Relaxed surfaces of NiTi4Cd4 (I4/mmm)

Miller indices refer to the conventional cell with roughly a = 2.9 Å, c = 38.1 Å. A slab's termination, or an adsorbate's site, needn't be the most stable one. Unless it was free, the lattice is the bulk crystal's, which may come from another functional.

A (001) slab (4 Cd, 1 Ni and 4 Ti atoms, net moment 0.3 μB), relaxed in r2SCAN with the first 4 atoms held:
9
Lattice="2.874 0 0 0 2.874 0 0 0 31.6227" pbc="T T F"
Cd 0 0 6.163
Ti 1.437 1.437 8.423
Ti 0 0 10.457
Cd 1.437 1.437 12.775
Cd 0 0 15.165
Ti 1.437 1.437 17.427
Ni 0 0 19.089
Ti 1.437 1.437 20.674
Cd 0 0 22.912

A (001) slab with O added as an adsorbate (20 Cd, 5 Ni, 1 O and 20 Ti atoms, net moment 0.8 μB), relaxed in r2SCAN with the first 25 atoms held:
46
Lattice="2.874 5.7481 0 -5.7481 2.874 0 0 0 31.6227" pbc="T T F"
Cd 0 0 6.178
Cd -2.874 2.874 6.178
Cd 0 2.874 6.178
Cd -2.874 5.748 6.178
Cd 0 5.748 6.178
Ti -1.437 1.437 8.417
Ti -4.311 4.311 8.417
Ti -1.437 4.311 8.417
Ti 1.437 4.311 8.417
Ti -1.437 7.185 8.417
Ni 0 0 10.016
Ni -2.874 2.874 10.016
Ni 0 2.874 10.016
Ni -2.874 5.748 10.016
Ni 0 5.748 10.016
Ti -1.437 1.437 11.648
Ti -4.311 4.311 11.648
Ti -1.437 4.311 11.648
Ti 1.437 4.311 11.648
Ti -1.437 7.185 11.648
Cd 0 0 13.933
Cd -2.874 2.874 13.933
Cd 0 2.874 13.933
Cd -2.874 5.748 13.933
Cd 0 5.748 13.933
Cd -1.437 1.437 16.35
Cd -4.309 4.31 16.357
Cd -1.436 4.313 16.357
Cd 1.436 4.309 16.357
Cd -1.439 7.186 16.357
Ti -0.002 0.006 18.669
Ti -2.872 2.868 18.669
Ti -0.006 2.872 18.669
Ti -2.874 5.748 18.677
Ti 0.006 5.75 18.669
Ti -1.437 1.437 20.646
Ti -4.277 4.28 20.727
Ti -1.406 4.345 20.727
Ti 1.406 4.277 20.727
Ti -1.471 7.216 20.727
Cd -2.875 2.919 22.978
Cd 0.045 2.875 22.978
Cd -2.874 5.748 22.969
Cd -0.045 5.747 22.978
Cd -2.873 8.577 22.978
O -1.437 1.437 23.884
